Relaxed structures: P63/mmc Pr(0001) on I41/a CaWO4(112)

4 cells of Pr(0001) on 1 of CaWO4(112), with [1-100] along [11-1]; the film is strained by +4.3% and −0.9% in the plane and −2.1% along its normal. The learned potential PET-MAD placed the film on the substrate, for up to three pairs of terminations. DFT then relaxed up to 6 Å on each side of the interface, with the rest of the substrate held and the rest of the film rigid, and the same atoms of each slab alone.

The interface (Ca12O48Pr16W12), relaxed in r2SCAN+rVV10:
88
Lattice="6.732 0 0 0 7.3846 0 0 0 43.2" pbc="T T F"
O 0.196 5.688 7.246
O 3.907 5.942 8.169
O 1.712 0.399 8.377
O 4.315 1.527 8.555
W 0.002 5.483 8.932
W 3.347 0.044 8.95
Ca 6.627 1.698 9.119
Ca 3.489 3.776 9.077
O 5.79 3.942 9.124
O 1.61 5.08 9.642
O 6.029 6.965 9.738
O 2.004 2.258 10.312
O 3.331 7.13 10.738
O 5.972 2.203 11.292
O 3.791 4.058 11.38
O 6.373 5.136 11.815
Ca 2.003 5.554 12.038
W 2.013 1.849 12.054
W 5.383 3.684 12.1
Ca 5.35 7.351 12.055
O 1.012 0.387 12.299
O 3.624 1.552 12.771
O 1.362 3.298 12.875
O 4.035 5.851 13.412
O 5.352 3.38 13.854
O 1.303 5.915 14.38
O 5.765 0.312 14.485
O 1.646 1.469 14.902
W 0.657 0 15.177
Ca 4.023 1.846 15.177
Ca 0.657 3.692 15.177
W 4.023 5.538 15.177
O 3.034 4.069 15.452
O 5.646 5.226 15.869
O 3.376 7.008 15.974
O 6.06 2.158 16.499
O 0.645 7.072 16.942
O 3.328 2.223 17.467
O 1.058 4.004 17.572
O 3.671 5.162 17.989
Ca 2.682 0 18.264
W 6.048 1.846 18.264
W 2.682 3.692 18.264
Ca 6.048 5.538 18.264
O 5.059 0.377 18.54
O 0.939 1.534 18.956
O 5.401 3.315 19.062
O 1.353 5.851 19.587
O 2.67 3.38 20.029
O 5.349 5.872 20.601
O 3.074 0.355 20.665
O 5.699 1.394 21.029
W 1.399 5.431 21.31
W 4.681 7.356 21.337
Ca 4.765 3.632 21.436
Ca 1.338 1.787 21.51
O 0.451 3.961 21.589
O 3.026 5.218 22.031
O 0.723 6.823 22.209
O 3.403 2.294 22.921
O 4.58 7.255 23.159
O 6.696 1.961 23.569
O 5.372 4.54 23.59
Ca 3.396 5.424 24.323
Ca 0.037 7.083 24.366
W 3.737 1.434 24.503
W 6.566 3.509 24.513
O 1.144 4.856 24.814
O 2.332 0.195 24.897
O 4.924 0.477 25.705
O 3.014 2.64 25.799
O 0.394 2.603 26.166
Pr 4.998 2.789 27.142
Pr 1.748 0.939 27.199
Pr 1.595 4.481 27.203
Pr 5.092 6.53 27.688
Pr 3.467 1.698 30.28
Pr 0.069 3.633 30.419
Pr 3.399 5.321 30.409
Pr 0.2 7.317 30.485
Pr 4.758 0.115 33.399
Pr 1.393 1.962 33.399
Pr 4.758 3.808 33.399
Pr 1.393 5.654 33.399
Pr 0.23 0.107 36.144
Pr 3.596 1.953 36.144
Pr 0.23 3.799 36.144
Pr 3.596 5.645 36.144

The strained slab of P63/mmc Pr(0001) alone (Pr16), relaxed in r2SCAN+rVV10:
16
Lattice="6.732 0 0 0 7.3846 0 0 0 21.6" pbc="T T F"
Pr 4.731 0.059 6.284
Pr 1.324 1.893 6.314
Pr 4.702 3.771 6.292
Pr 1.333 5.632 6.306
Pr 3.618 1.913 9.143
Pr 3.615 5.61 9.148
Pr 0.232 0.07 9.161
Pr 0.236 3.762 9.152
Pr 4.813 0.061 12.304
Pr 1.447 1.907 12.304
Pr 4.813 3.753 12.304
Pr 1.447 5.599 12.304
Pr 0.285 0.052 15.049
Pr 3.651 1.898 15.049
Pr 0.285 3.744 15.049
Pr 3.651 5.591 15.049
